Relaxed structures: K2CdF2Cl2

In K2CdF2Cl2, every K atom was replaced by Na, Rb or Cs. Each began in the structure of K2CdF2Cl2, and the atoms and the lattice relaxed within its symmetry.

K2CdF2Cl2 (P4/mmm), unstable to distortion according to a learned potential, relaxed in LDA (CP2K):
{"group": "P4/mmm", "cell": {"a": 4.402, "c": 8.665}, "sites": [["Cd", "1b", 0, 0, 0.5], ["Cl", "2g", 0, 0, 0.2087], ["F", "2e", 0, 0.5, 0.5], ["K", "2h", 0.5, 0.5, 0.2869]]}

Na2CdF2Cl2 (P4/mmm), unstable to distortion according to a learned potential, relaxed in rev-vdW-DF2 (VASP):
{"group": "P4/mmm", "cell": {"a": 4.353, "c": 8.912}, "sites": [["Cd", "1b", 0, 0, 0.5], ["Cl", "2g", 0, 0, 0.2109], ["F", "2e", 0, 0.5, 0.5], ["Na", "2h", 0.5, 0.5, 0.2897]]}

Na2CdF2Cl2 (P4/mmm), unstable to distortion according to a learned potential, relaxed in LDA (CP2K):
{"group": "P4/mmm", "cell": {"a": 4.279, "c": 8.459}, "sites": [["Cd", "1b", 0, 0, 0.5], ["Cl", "2g", 0, 0, 0.2026], ["F", "2e", 0, 0.5, 0.5], ["Na", "2h", 0.5, 0.5, 0.2912]]}

Rb2CdF2Cl2 (P4/mmm), unstable to distortion according to a learned potential, relaxed in rev-vdW-DF2 (VASP):
{"group": "P4/mmm", "cell": {"a": 4.59, "c": 8.865}, "sites": [["Cd", "1b", 0, 0, 0.5], ["Cl", "2g", 0, 0, 0.2105], ["F", "2e", 0, 0.5, 0.5], ["Rb", "2h", 0.5, 0.5, 0.2774]]}

Rb2CdF2Cl2 (P4/mmm), unstable to distortion according to a learned potential, relaxed in LDA (CP2K):
{"group": "P4/mmm", "cell": {"a": 4.498, "c": 8.686}, "sites": [["Cd", "1b", 0, 0, 0.5], ["Cl", "2g", 0, 0, 0.2098], ["F", "2e", 0, 0.5, 0.5], ["Rb", "2h", 0.5, 0.5, 0.2819]]}

Cs2CdF2Cl2 (P4/mmm), unstable to distortion according to a learned potential, relaxed in rev-vdW-DF2 (VASP):
{"group": "P4/mmm", "cell": {"a": 4.753, "c": 8.695}, "sites": [["Cd", "1b", 0, 0, 0.5], ["Cl", "2g", 0, 0, 0.2079], ["Cs", "2h", 0.5, 0.5, 0.264], ["F", "2e", 0, 0.5, 0.5]]}

Cs2CdF2Cl2 (P4/mmm), unstable to distortion according to a learned potential, relaxed in LDA (CP2K):
{"group": "P4/mmm", "cell": {"a": 4.656, "c": 8.631}, "sites": [["Cd", "1b", 0, 0, 0.5], ["Cl", "2g", 0, 0, 0.2098], ["Cs", "2h", 0.5, 0.5, 0.2719], ["F", "2e", 0, 0.5, 0.5]]}

Rb2CdF2Cl2 (P4/mmm), held on the lattice of K2CdF2Cl2, relaxed in r2SCAN+D3(BJ) (VASP):
{"group": "P4/mmm", "cell": {"a": 4.45, "c": 8.872}, "sites": [["Cd", "1b", 0, 0, 0.5], ["Cl", "2g", 0, 0, 0.2077], ["F", "2e", 0, 0.5, 0.5], ["Rb", "2h", 0.5, 0.5, 0.2729]]}

Rb2CdF2Cl2 (P4/mmm), held on the lattice of K2CdF2Cl2, relaxed in rev-vdW-DF2 (VASP):
{"group": "P4/mmm", "cell": {"a": 4.49, "c": 8.908}, "sites": [["Cd", "1b", 0, 0, 0.5], ["Cl", "2g", 0, 0, 0.208], ["F", "2e", 0, 0.5, 0.5], ["Rb", "2h", 0.5, 0.5, 0.2732]]}

Rb2CdF2Cl2 (P4/mmm), held on the lattice of K2CdF2Cl2, relaxed in LDA (CP2K):
{"group": "P4/mmm", "cell": {"a": 4.402, "c": 8.668}, "sites": [["Cd", "1b", 0, 0, 0.5], ["Cl", "2g", 0, 0, 0.2056], ["F", "2e", 0, 0.5, 0.5], ["Rb", "2h", 0.5, 0.5, 0.2764]]}
